Relaxed structures from a DFT study of interstitial O at the (101) twin boundary in C54 TiSi2

They can include metastable forms and reference structures, such as a clean host or a free molecule. Learned potentials proposed many of the starting structures, and made any amorphous part.

A periodic cell (1 O, 112 Si and 56 Ti atoms), relaxed in r2SCAN with the first 20 atoms held:
169
Lattice="8.228 4.885 0 -8.228 4.885 0 0 0 28.9399" pbc="T T T"
Si 2.457 2.661 0
Ti -3.067 2.868 0
Si -0.41 2.869 0
Si -6.571 5.103 0
Si 1.657 5.103 0
Si -3.704 5.312 0
Ti -1.047 5.31 0
Si 4.524 5.312 0
Ti 7.181 5.31 0
Si 2.457 7.546 0
Ti -3.067 7.753 0
Si -0.41 7.754 0
Ti 1.037 1.695 1.979
Ti -5.151 4.137 1.979
Ti 3.077 4.137 1.979
Ti 1.037 6.58 1.979
Ti 1.037 1.695 26.961
Ti -5.151 4.137 26.961
Ti 3.077 4.137 26.961
Ti 1.037 6.58 26.961
Si 0.292 4.134 2.033
Si -4.404 6.577 2.032
Si 3.821 6.575 2.031
Si 0.29 9.02 2.034
Si -1.76 1.706 2.064
Si -2.35 4.148 2.06
Si 5.875 4.149 2.063
Si -1.761 6.592 2.062
Si -0.303 0.543 4.119
Si -3.797 2.977 4.104
Ti -1.027 2.983 4.124
Si 1.76 2.959 4.087
Si 4.422 2.983 4.115
Si -5.88 5.401 4.076
Ti -3.083 5.421 4.114
Si -0.306 5.425 4.115
Si 2.353 5.401 4.088
Ti 5.146 5.423 4.125
Si 1.762 7.84 4.087
Ti -1.025 7.869 4.121
Si -4.443 4.237 6.132
Ti -5.156 6.691 6.143
Si -2.362 1.824 6.201
Si 0.293 1.806 6.189
Ti 1.024 4.248 6.169
Si 3.808 4.25 6.178
Si -1.753 4.264 6.198
Si 6.478 4.266 6.196
Si -2.355 6.71 6.174
Si 0.312 6.688 6.177
Ti 3.089 6.689 6.166
Ti 1.03 9.134 6.162
Si -3.791 5.525 8.086
Si 2.313 3.12 8.2
Si -6.466 5.538 8.24
Si -0.249 7.992 8.229
Si 2.378 7.967 8.241
Ti -1.028 0.65 8.288
Ti -3.077 3.089 8.276
Si -0.312 3.094 8.281
Ti 5.154 3.093 8.259
Ti -1.039 5.546 8.301
Si 1.761 5.533 8.251
Si 4.421 5.533 8.257
Si -4.526 6.808 10.032
Ti 1.058 1.902 10.35
Ti -5.199 4.327 10.347
Ti 3.107 4.326 10.343
Si -2.262 4.431 10.322
Si -1.475 7.019 10.254
Si 0.289 9.228 10.347
Si -1.772 1.922 10.371
Si 0.345 4.378 10.352
Si 5.821 4.396 10.378
Ti 1.123 6.806 10.353
Si 3.859 6.793 10.358
O -3.587 5.569 10.863
Si -0.317 0.762 12.448
Si 1.762 3.186 12.423
Si 2.385 5.616 12.425
Si -0.278 5.656 12.426
Si -3.838 3.157 12.507
Ti -1.086 3.229 12.459
Si 4.406 3.225 12.474
Si -6.01 5.606 12.479
Ti 5.168 5.643 12.509
Ti -1.069 8.077 12.493
Si 1.772 8.052 12.46
Ti -3.06 5.635 12.765
Si 0.382 2.038 14.495
Ti 3.074 2.017 14.488
Si -2.432 2.234 14.504
Ti -7.201 4.468 14.507
Ti 1.056 4.473 14.491
Si 3.716 4.46 14.498
Si 6.59 4.681 14.506
Si 0.397 6.909 14.494
Ti 3.067 6.894 14.511
Si -4.556 4.446 14.552
Si -1.597 4.637 14.559
Si -2.41 7.165 14.578
Si -0.293 0.762 16.547
Ti -1.035 3.189 16.523
Ti -3.08 5.635 16.488
Si -0.29 5.642 16.549
Ti 5.151 5.642 16.484
Ti -1.027 8.094 16.512
Si -3.818 3.193 16.56
Si 1.753 3.192 16.564
Si 4.399 3.2 16.557
Si -5.878 5.628 16.569
Si 2.351 5.629 16.572
Si 1.756 8.071 16.575
Si -1.766 1.934 18.61
Ti 1.029 1.913 18.63
Ti -5.147 4.354 18.633
Si -2.356 4.377 18.604
Si 0.308 4.352 18.634
Ti 3.085 4.353 18.627
Si 5.877 4.379 18.599
Si -4.422 6.79 18.63
Si -1.765 6.819 18.602
Ti 1.024 6.796 18.633
Si 3.801 6.794 18.634
Si 0.305 9.239 18.634
Ti -1.026 0.646 20.677
Ti -3.092 3.088 20.675
Si -0.315 3.087 20.695
Si 2.358 3.074 20.7
Ti 5.137 3.089 20.672
Si -6.476 5.515 20.701
Si -3.803 5.529 20.696
Ti -1.027 5.532 20.675
Si 1.752 5.516 20.702
Si 4.426 5.528 20.696
Si -0.315 7.972 20.694
Si 2.357 7.958 20.703
Si -2.361 1.82 22.753
Si 0.312 1.805 22.759
Si -4.429 4.247 22.76
Ti 1.024 4.245 22.781
Si 3.799 4.247 22.76
Si -1.755 4.262 22.752
Si 6.473 4.261 22.753
Ti -5.14 6.688 22.78
Si -2.361 6.705 22.752
Si 0.312 6.69 22.76
Ti 3.088 6.687 22.781
Ti 1.023 9.13 22.781
Si -0.308 0.541 24.822
Si -3.807 2.983 24.822
Ti -1.028 2.981 24.82
Si 4.421 2.983 24.822
Ti -3.087 5.423 24.82
Si -0.308 5.426 24.822
Ti 5.141 5.423 24.821
Ti -1.029 7.865 24.821
Si 1.762 2.956 24.854
Si -5.877 5.398 24.854
Si 2.35 5.398 24.855
Si 1.762 7.841 24.854
Si -1.76 1.705 26.877
Si -2.354 4.148 26.877
Si 0.291 4.135 26.906
Si 5.873 4.147 26.877
Si -4.405 6.578 26.906
Si -1.76 6.59 26.878
Si 3.823 6.578 26.907
Si 0.291 9.02 26.906

A slab (1 O, 112 Si and 56 Ti atoms), relaxed in r2SCAN with the first 20 atoms held:
169
Lattice="8.228 4.885 0 -8.228 4.885 0 0 0 39.89" pbc="T T F"
Ti 1.039 1.684 16.907
Ti -5.15 4.126 16.907
Ti 3.078 4.126 16.907
Ti 1.039 6.569 16.907
Si 2.454 2.659 18.899
Ti -3.07 2.854 18.903
Si -0.406 2.855 18.904
Si -6.565 5.101 18.899
Si 1.663 5.101 18.899
Si -3.705 5.297 18.904
Ti -1.041 5.296 18.903
Si 4.523 5.297 18.904
Ti 7.187 5.296 18.903
Si 2.454 7.544 18.899
Ti -3.07 7.739 18.903
Si -0.406 7.74 18.904
Ti 1.041 1.681 20.889
Ti -5.151 4.123 20.889
Ti 3.077 4.123 20.889
Ti 1.041 6.566 20.889
O -1.129 6.053 5.572
Si 2.682 5.24 6.006
Si 1.514 3.171 6.278
Si -0.534 0.747 6.359
Si 0.309 5.578 6.401
Si -5.448 6.006 6.381
Ti -1.01 3.191 6.495
Ti 5.162 5.628 6.47
Ti -2.888 5.689 6.463
Ti -1.066 7.945 6.509
Si 4.54 3.216 6.574
Si -3.616 3.257 6.562
Si 1.318 8.961 6.604
Si -1.762 1.899 8.531
Ti 1.048 1.855 8.459
Ti 3.029 4.329 8.457
Ti -5.123 4.363 8.491
Si 0.285 4.35 8.535
Ti 1.065 6.845 8.459
Si 3.786 6.783 8.473
Si -2.288 4.355 8.552
Si 5.851 4.362 8.552
Si -4.401 6.795 8.577
Si -1.736 6.797 8.607
Si 0.195 9.213 8.702
Ti -1.035 0.623 10.626
Ti -3.076 3.067 10.607
Si -0.292 3.057 10.631
Si 2.356 3.099 10.604
Ti 5.152 3.071 10.627
Si -6.466 5.538 10.618
Si -3.793 5.506 10.639
Ti -1.017 5.501 10.641
Si 1.744 5.543 10.593
Si 4.401 5.518 10.611
Si 2.38 7.992 10.608
Si -0.301 7.931 10.698
Si -2.374 1.802 12.697
Si 0.312 1.794 12.705
Si -4.42 4.237 12.695
Si -1.745 4.232 12.702
Ti 1.032 4.237 12.696
Si 3.804 4.241 12.688
Si 6.476 4.245 12.709
Ti -5.139 6.682 12.7
Si -2.362 6.684 12.706
Si 0.326 6.673 12.728
Ti 3.082 6.679 12.698
Ti 1.039 9.121 12.705
Si -0.303 0.522 14.768
Si 1.761 2.947 14.788
Si -3.808 2.966 14.765
Ti -1.031 2.96 14.774
Si 4.418 2.966 14.764
Si -5.869 5.39 14.791
Ti -3.082 5.406 14.772
Si -0.308 5.403 14.774
Si 2.357 5.389 14.79
Ti 5.146 5.407 14.771
Ti -1.03 7.847 14.775
Si 1.764 7.833 14.795
Si -1.757 1.69 16.837
Si -2.354 4.132 16.835
Si 5.874 4.133 16.835
Si -1.758 6.575 16.837
Si 0.293 4.122 16.864
Si -4.402 6.566 16.861
Si 3.826 6.565 16.863
Si 0.292 9.008 16.863
Si 0.291 4.122 20.943
Si -4.402 6.564 20.943
Si 3.826 6.564 20.943
Si 0.291 9.007 20.943
Si -1.757 1.69 20.972
Si -2.354 4.133 20.973
Si 5.874 4.133 20.972
Si -1.756 6.575 20.973
Si -0.305 0.525 23.038
Si 1.76 2.939 23.004
Si -3.805 2.968 23.039
Ti -1.029 2.966 23.038
Si 4.423 2.967 23.036
Si -5.87 5.382 23.003
Ti -3.08 5.409 23.039
Si -0.304 5.411 23.038
Si 2.356 5.382 23.003
Ti 5.147 5.407 23.038
Si 1.761 7.825 23.004
Ti -1.03 7.851 23.039
Si -2.358 1.807 25.112
Si 0.312 1.788 25.108
Si -4.423 4.23 25.108
Si -1.749 4.248 25.114
Ti 1.03 4.229 25.085
Si 3.804 4.227 25.103
Si 6.481 4.249 25.119
Ti -5.143 6.669 25.084
Si -2.362 6.692 25.119
Si 0.308 6.675 25.109
Ti 3.086 6.671 25.084
Ti 1.031 9.115 25.086
Ti -1.031 0.635 27.21
Ti -3.078 3.072 27.203
Si -0.311 3.07 27.182
Si 2.368 3.053 27.17
Ti 5.144 3.078 27.211
Si -6.485 5.503 27.174
Si -3.802 5.514 27.18
Ti -1.024 5.518 27.2
Si 1.753 5.498 27.168
Si 4.438 5.51 27.162
Si 2.362 7.946 27.168
Si -0.306 7.962 27.191
Si 0.313 4.33 29.235
Ti 3.085 4.328 29.24
Ti 1.036 6.782 29.244
Si 3.816 6.755 29.203
Si -1.735 1.938 29.309
Ti 1.036 1.891 29.258
Ti -5.149 4.335 29.25
Si -2.351 4.372 29.283
Si 5.855 4.388 29.321
Si -4.407 6.772 29.258
Si -1.754 6.809 29.28
Si 0.282 9.23 29.272
Si -3.913 3.167 31.192
Si 1.797 3.165 31.314
Si 4.42 3.195 31.335
Si -5.882 5.608 31.341
Si -0.229 5.619 31.29
Si 2.379 5.607 31.314
Si 1.754 8.061 31.322
Si -0.342 0.732 31.403
Ti -1.009 3.213 31.423
Ti -3.071 5.596 31.425
Ti -1.03 8.03 31.387
Ti 5.166 5.665 31.499
Si 0.475 2.034 33.319
Si -2.785 2.982 33.299
Ti 3.053 2.045 33.387
Ti -7.168 4.453 33.401
Ti 1.139 4.467 33.378
Si 3.778 4.483 33.394
Si -1.373 5.012 33.439
Si 0.484 6.919 33.369
Ti 3.049 6.919 33.359
Si -2.616 7.137 33.445
Si 6.694 4.429 33.529
Si -4.64 4.532 33.506

A slab (1 O, 112 Si and 56 Ti atoms), relaxed in r2SCAN with the first 20 atoms held:
169
Lattice="8.228 4.885 0 -8.228 4.885 0 0 0 39.89" pbc="T T F"
Ti 1.039 1.684 16.907
Ti -5.15 4.126 16.907
Ti 3.078 4.126 16.907
Ti 1.039 6.569 16.907
Si 2.454 2.659 18.899
Ti -3.07 2.854 18.903
Si -0.406 2.855 18.904
Si -6.565 5.101 18.899
Si 1.663 5.101 18.899
Si -3.705 5.297 18.904
Ti -1.041 5.296 18.903
Si 4.523 5.297 18.904
Ti 7.187 5.296 18.903
Si 2.454 7.544 18.899
Ti -3.07 7.739 18.903
Si -0.406 7.74 18.904
Ti 1.041 1.681 20.889
Ti -5.151 4.123 20.889
Ti 3.077 4.123 20.889
Ti 1.041 6.566 20.889
Si 4.642 3.26 6.38
Si 1.377 3.733 6.45
Si 2.618 5.858 6.446
Si 1.539 8.038 6.362
Si -3.776 3.212 6.492
Ti -1.136 3.195 6.506
Ti -3.045 5.648 6.527
Si -0.478 5.646 6.52
Ti 5.178 5.659 6.499
Ti -1.055 8.066 6.486
Si -0.471 0.762 6.569
Si 2.788 1.706 6.588
Ti -5.162 4.39 8.392
Ti 1.013 1.938 8.47
Ti 3.074 4.32 8.468
Si 5.885 4.337 8.542
Ti 1.033 6.755 8.507
Si 0.346 9.227 8.483
Si -1.794 1.895 8.57
Si -2.375 4.336 8.569
Si 0.234 4.345 8.595
Si -1.75 6.791 8.562
Si 3.811 6.806 8.551
Si -4.311 6.778 8.693
Ti -1.031 0.622 10.622
Ti -3.083 3.059 10.64
Si 2.354 3.095 10.612
Ti 5.15 3.066 10.629
Si -6.488 5.546 10.586
Ti -1.031 5.513 10.636
Si 1.758 5.532 10.616
Si 4.41 5.504 10.629
Si -0.278 7.961 10.615
Si 2.376 7.995 10.573
Si -0.309 3.06 10.651
Si -3.814 5.486 10.683
Si -2.364 1.792 12.705
Si 0.315 1.792 12.7
Si -4.435 4.232 12.72
Si -1.75 4.237 12.706
Ti 1.028 4.238 12.703
Si 3.805 4.237 12.703
Si 6.488 4.242 12.701
Ti -5.147 6.678 12.7
Si -2.358 6.684 12.707
Si 0.309 6.684 12.693
Ti 3.086 6.684 12.692
Ti 1.035 9.125 12.694
Si -0.303 0.522 14.767
Si 1.76 2.946 14.791
Si -3.806 2.961 14.772
Ti -1.028 2.963 14.773
Si 4.421 2.964 14.767
Si -5.874 5.39 14.793
Ti -3.082 5.404 14.774
Si -0.3 5.409 14.766
Si 2.358 5.39 14.787
Ti 5.147 5.402 14.774
Ti -1.028 7.848 14.773
Si 1.759 7.832 14.787
Si -1.757 1.69 16.836
Si -2.353 4.133 16.836
Si 5.874 4.133 16.836
Si -1.756 6.576 16.836
Si 0.292 4.124 16.862
Si -4.404 6.566 16.862
Si 3.824 6.565 16.864
Si 0.292 9.008 16.863
Si 0.291 4.122 20.944
Si -4.402 6.563 20.944
Si 3.826 6.564 20.943
Si 0.292 9.007 20.944
Si -1.756 1.689 20.973
Si -2.354 4.133 20.973
Si 5.874 4.132 20.972
Si -1.756 6.575 20.973
Si -0.305 0.525 23.038
Si 1.76 2.938 23.005
Si -3.805 2.967 23.038
Ti -1.029 2.966 23.038
Si 4.423 2.966 23.037
Si -5.872 5.382 23.004
Ti -3.08 5.408 23.039
Si -0.303 5.411 23.039
Si 2.355 5.382 23.003
Ti 5.147 5.407 23.037
Si 1.761 7.824 23.005
Ti -1.03 7.851 23.039
Si -2.358 1.807 25.11
Si 0.31 1.79 25.11
Si -4.424 4.231 25.106
Si -1.747 4.249 25.115
Ti 1.031 4.23 25.086
Si 3.8 4.227 25.101
Si 6.479 4.249 25.117
Ti -5.146 6.669 25.085
Si -2.363 6.691 25.118
Si 0.308 6.675 25.111
Ti 3.084 6.671 25.083
Ti 1.03 9.116 25.088
Ti -1.033 0.632 27.206
Ti -3.078 3.073 27.199
Si -0.307 3.072 27.187
Si 2.368 3.051 27.172
Ti 5.144 3.074 27.207
Si -6.489 5.505 27.178
Si -3.805 5.514 27.177
Ti -1.026 5.519 27.204
Si 1.751 5.503 27.169
Si 4.439 5.508 27.154
Si 2.359 7.949 27.166
Si -0.311 7.962 27.195
Si 0.319 4.332 29.248
Ti 3.092 4.327 29.241
Si 3.81 6.757 29.189
Si -1.734 1.942 29.288
Ti 1.038 1.894 29.273
Ti -5.153 4.333 29.254
Si -2.356 4.373 29.278
Si 5.854 4.38 29.302
Si -4.409 6.768 29.255
Si -1.761 6.819 29.291
Ti 1.038 6.782 29.253
Si 0.286 9.229 29.275
Si -3.922 3.157 31.184
Si 1.823 3.182 31.335
Si 4.394 3.182 31.35
Si -0.289 5.627 31.308
Si 2.375 5.625 31.279
Si 1.734 8.076 31.331
Si -0.328 0.731 31.412
Ti -1.012 3.196 31.403
Si -5.879 5.611 31.351
Ti -3.069 5.572 31.434
Ti 5.18 5.677 31.439
Ti -1.091 8.048 31.434
Si 0.5 2.088 33.326
Si -2.8 2.912 33.284
Si 0.421 6.932 33.31
Ti 3.102 2.015 33.39
Ti -7.185 4.458 33.414
Ti 1.224 4.52 33.426
Ti 3.044 6.777 33.378
Si 4.404 4.407 33.491
Si -4.653 4.461 33.532
Si -1.337 4.843 33.509
Si -2.602 6.891 33.609
Si 6.784 4.084 33.874
O 2.976 4.905 34.323

A slab (112 Si and 56 Ti atoms), relaxed in r2SCAN with the first 20 atoms held:
168
Lattice="8.228 4.885 0 -8.228 4.885 0 0 0 39.89" pbc="T T F"
Ti 1.039 1.684 16.907
Ti -5.15 4.126 16.907
Ti 3.078 4.126 16.907
Ti 1.039 6.569 16.907
Si 2.454 2.659 18.899
Ti -3.07 2.854 18.903
Si -0.406 2.855 18.904
Si -6.565 5.101 18.899
Si 1.663 5.101 18.899
Si -3.705 5.297 18.904
Ti -1.041 5.296 18.903
Si 4.523 5.297 18.904
Ti 7.187 5.296 18.903
Si 2.454 7.544 18.899
Ti -3.07 7.739 18.903
Si -0.406 7.74 18.904
Ti 1.041 1.681 20.889
Ti -5.151 4.123 20.889
Ti 3.077 4.123 20.889
Ti 1.041 6.566 20.889
Si 4.642 3.261 6.379
Si 1.377 3.729 6.446
Si 2.618 5.851 6.443
Si 1.535 8.022 6.352
Si -3.778 3.211 6.491
Ti -1.137 3.197 6.506
Ti -3.045 5.648 6.527
Si -0.476 5.649 6.519
Ti 5.179 5.659 6.498
Ti -1.056 8.068 6.484
Si -0.471 0.765 6.57
Si 2.788 1.708 6.588
Ti -5.163 4.389 8.393
Ti 1.013 1.937 8.471
Ti 3.074 4.319 8.468
Si 5.884 4.337 8.542
Ti 1.035 6.754 8.507
Si 3.811 6.805 8.549
Si 0.346 9.227 8.482
Si -1.794 1.895 8.569
Si -2.376 4.337 8.569
Si 0.235 4.346 8.593
Si -1.749 6.792 8.562
Si -4.311 6.777 8.694
Ti -1.031 0.622 10.622
Ti -3.083 3.059 10.64
Si 2.354 3.094 10.613
Ti 5.15 3.066 10.629
Si -6.488 5.545 10.587
Ti -1.032 5.513 10.636
Si 1.758 5.531 10.616
Si 4.41 5.504 10.628
Si -0.279 7.961 10.614
Si 2.376 7.995 10.574
Si -0.309 3.061 10.651
Si -3.814 5.486 10.684
Si -2.364 1.792 12.705
Si 0.315 1.792 12.7
Si -4.435 4.232 12.72
Si -1.75 4.237 12.706
Ti 1.028 4.238 12.704
Si 3.804 4.237 12.702
Si 6.488 4.242 12.701
Ti -5.147 6.678 12.7
Si -2.359 6.684 12.707
Si 0.309 6.684 12.692
Ti 3.086 6.684 12.692
Ti 1.035 9.125 12.694
Si -0.303 0.522 14.766
Si 1.76 2.946 14.791
Si -3.806 2.961 14.772
Ti -1.028 2.962 14.773
Si 4.421 2.964 14.767
Si -5.874 5.39 14.793
Ti -3.082 5.404 14.774
Si -0.3 5.409 14.766
Si 2.357 5.39 14.787
Ti 5.147 5.402 14.774
Ti -1.028 7.848 14.773
Si 1.759 7.832 14.787
Si -1.757 1.69 16.836
Si -2.353 4.133 16.836
Si 5.874 4.132 16.837
Si -1.757 6.575 16.836
Si 0.292 4.124 16.862
Si -4.404 6.566 16.862
Si 3.824 6.565 16.864
Si 0.292 9.008 16.863
Si 0.291 4.122 20.943
Si -4.402 6.563 20.943
Si 3.826 6.564 20.943
Si 0.292 9.007 20.944
Si -1.757 1.69 20.973
Si -2.354 4.133 20.973
Si 5.874 4.132 20.972
Si -1.756 6.575 20.973
Si -0.305 0.525 23.037
Si 1.76 2.939 23.004
Si -3.805 2.967 23.038
Ti -1.029 2.966 23.038
Si 4.423 2.967 23.037
Si -5.87 5.382 23.003
Ti -3.08 5.409 23.039
Si -0.304 5.411 23.038
Si 2.356 5.382 23.003
Ti 5.147 5.407 23.038
Si 1.761 7.825 23.004
Ti -1.03 7.851 23.04
Si -2.358 1.807 25.112
Si 0.312 1.788 25.108
Si -4.423 4.23 25.108
Si -1.749 4.247 25.115
Ti 1.03 4.229 25.085
Si 3.804 4.227 25.103
Si 6.481 4.249 25.119
Ti -5.143 6.669 25.084
Si -2.363 6.692 25.119
Si 0.308 6.675 25.109
Ti 3.086 6.671 25.084
Ti 1.031 9.114 25.086
Ti -1.031 0.634 27.21
Ti -3.078 3.072 27.203
Si -0.311 3.07 27.182
Si 2.368 3.053 27.17
Ti 5.144 3.078 27.211
Si -6.485 5.503 27.174
Si -3.802 5.514 27.18
Ti -1.024 5.518 27.2
Si 1.753 5.498 27.168
Si 4.439 5.51 27.162
Si 2.362 7.946 27.168
Si -0.306 7.962 27.191
Si 0.313 4.33 29.235
Ti 3.085 4.328 29.24
Ti 1.036 6.782 29.243
Si 3.815 6.755 29.203
Si -1.735 1.937 29.309
Ti 1.036 1.891 29.258
Ti -5.149 4.335 29.251
Si -2.351 4.372 29.283
Si 5.854 4.388 29.321
Si -4.407 6.772 29.258
Si -1.755 6.809 29.28
Si 0.283 9.23 29.272
Si -3.913 3.166 31.191
Si 1.797 3.166 31.314
Si 4.42 3.194 31.336
Si -5.881 5.608 31.342
Si -0.23 5.62 31.291
Si 2.379 5.608 31.314
Si 1.753 8.062 31.322
Si -0.342 0.73 31.405
Ti -1.009 3.213 31.423
Ti -3.07 5.594 31.426
Ti -1.033 8.029 31.386
Ti 5.167 5.664 31.5
Si 0.476 2.036 33.318
Si -2.786 2.985 33.298
Ti 3.052 2.046 33.388
Ti -7.168 4.454 33.402
Ti 1.139 4.468 33.378
Si 3.778 4.482 33.395
Si -1.373 5.008 33.442
Si 0.48 6.921 33.37
Ti 3.049 6.918 33.359
Si -2.617 7.129 33.45
Si 6.698 4.413 33.539
Si -4.641 4.532 33.508

A slab (1 O, 112 Si and 56 Ti atoms), relaxed in r2SCAN with the first 20 atoms held:
169
Lattice="8.228 4.885 0 -8.228 4.885 0 0 0 39.89" pbc="T T F"
Ti 1.039 1.684 16.907
Ti -5.15 4.126 16.907
Ti 3.078 4.126 16.907
Ti 1.039 6.569 16.907
Si 2.454 2.659 18.899
Ti -3.07 2.854 18.903
Si -0.406 2.855 18.904
Si -6.565 5.101 18.899
Si 1.663 5.101 18.899
Si -3.705 5.297 18.904
Ti -1.041 5.296 18.903
Si 4.523 5.297 18.904
Ti 7.187 5.296 18.903
Si 2.454 7.544 18.899
Ti -3.07 7.739 18.903
Si -0.406 7.74 18.904
Ti 1.041 1.681 20.889
Ti -5.151 4.123 20.889
Ti 3.077 4.123 20.889
Ti 1.041 6.566 20.889
Si 4.642 3.261 6.378
Si 1.377 3.729 6.446
Si 2.617 5.853 6.445
Si 1.538 8.028 6.357
Si -3.78 3.212 6.491
Ti -1.138 3.197 6.506
Ti -3.045 5.648 6.527
Si -0.477 5.648 6.52
Ti 5.178 5.659 6.499
Ti -1.056 8.067 6.485
Si -0.47 0.764 6.57
Si 2.788 1.707 6.587
Ti -5.163 4.389 8.394
Ti 1.013 1.937 8.471
Ti 3.074 4.319 8.468
Si 5.884 4.337 8.542
Ti 1.034 6.754 8.507
Si 3.811 6.806 8.55
Si 0.346 9.227 8.483
Si -1.794 1.896 8.57
Si -2.376 4.337 8.569
Si 0.234 4.345 8.593
Si -1.75 6.792 8.562
Si -4.311 6.777 8.693
Ti -1.032 0.622 10.622
Ti -3.083 3.06 10.64
Si 2.354 3.094 10.613
Ti 5.15 3.067 10.629
Si -6.488 5.545 10.587
Ti -1.032 5.513 10.636
Si 1.758 5.531 10.616
Si 4.41 5.504 10.628
Si -0.279 7.961 10.615
Si 2.376 7.995 10.574
Si -0.31 3.061 10.651
Si -3.814 5.487 10.683
Si -2.364 1.792 12.704
Si 0.315 1.792 12.7
Si -4.435 4.232 12.72
Si -1.75 4.237 12.706
Ti 1.028 4.238 12.704
Si 3.804 4.237 12.702
Si 6.488 4.242 12.701
Ti -5.147 6.678 12.7
Si -2.359 6.684 12.707
Si 0.309 6.684 12.692
Ti 3.086 6.684 12.692
Ti 1.035 9.125 12.694
Si -0.303 0.522 14.767
Si 1.76 2.946 14.791
Si -3.806 2.961 14.772
Ti -1.028 2.962 14.773
Si 4.421 2.964 14.767
Si -5.874 5.39 14.793
Ti -3.082 5.404 14.774
Si -0.3 5.409 14.766
Si 2.358 5.39 14.787
Ti 5.147 5.402 14.774
Ti -1.028 7.848 14.773
Si 1.759 7.832 14.787
Si -1.757 1.69 16.836
Si -2.353 4.133 16.836
Si 5.873 4.133 16.837
Si -1.756 6.576 16.836
Si 0.292 4.124 16.862
Si -4.404 6.565 16.862
Si 3.824 6.565 16.864
Si 0.292 9.008 16.863
Si 0.292 4.121 20.943
Si -4.401 6.564 20.944
Si 3.827 6.564 20.944
Si 0.292 9.007 20.944
Si -1.756 1.691 20.972
Si -2.354 4.132 20.973
Si 5.874 4.133 20.973
Si -1.756 6.575 20.972
Si -0.305 0.525 23.038
Si 1.761 2.94 23.003
Si -3.807 2.968 23.038
Ti -1.03 2.966 23.038
Si 4.423 2.968 23.037
Si -5.871 5.383 23.004
Ti -3.08 5.408 23.04
Si -0.304 5.409 23.036
Si 2.358 5.382 23.004
Ti 5.147 5.408 23.039
Ti -1.029 7.85 23.038
Si 1.762 7.824 23.004
Si -2.361 1.806 25.114
Si 0.313 1.789 25.106
Si -4.419 4.233 25.11
Ti 1.034 4.227 25.085
Si 3.805 4.231 25.109
Si 6.476 4.249 25.11
Si -1.747 4.25 25.119
Ti -5.141 6.673 25.085
Si -2.362 6.692 25.117
Si 0.314 6.67 25.102
Ti 3.087 6.672 25.085
Ti 1.032 9.114 25.086
Ti -1.029 0.63 27.2
Ti -3.085 3.075 27.199
Si -0.305 3.073 27.179
Si 2.374 3.066 27.174
Ti 5.151 3.075 27.21
Si -6.469 5.505 27.169
Si -3.802 5.519 27.186
Ti -1.028 5.521 27.212
Si 1.747 5.498 27.172
Si 4.429 5.512 27.18
Si 2.366 7.943 27.17
Si -0.323 7.952 27.16
Ti -5.144 4.348 29.246
Ti 1.021 6.769 29.245
Si 3.795 6.776 29.23
Si 0.31 9.204 29.193
Si -1.76 1.929 29.273
Ti 1.043 1.894 29.255
Si 0.284 4.329 29.261
Ti 3.084 4.333 29.264
Si -2.359 4.372 29.284
Si 5.861 4.377 29.296
Si -4.393 6.786 29.264
Si -1.736 6.83 29.323
Si -0.17 0.716 31.199
Si -3.853 3.163 31.291
Si 1.749 3.183 31.341
Si -5.857 5.645 31.336
Si 2.296 5.638 31.296
Si 1.738 8.077 31.302
Ti -1.048 3.132 31.417
Si 4.463 3.17 31.362
Ti -3.074 5.584 31.398
Si -0.308 5.629 31.37
Ti 5.143 5.645 31.398
Ti -1.048 8.111 31.518
Si 3.567 4.558 33.186
Si -4.595 4.448 33.27
Si 6.934 5.443 33.313
Ti -7.134 4.487 33.354
Ti 1.05 4.488 33.393
Si 0.312 6.946 33.447
Ti 2.947 6.94 33.373
Ti 3.214 2.038 33.469
Si 0.6 2.089 33.533
Si -2.76 2.451 33.503
Si -1.51 4.488 33.513
Si -2.262 6.757 33.505
O -3.422 7.242 34.549
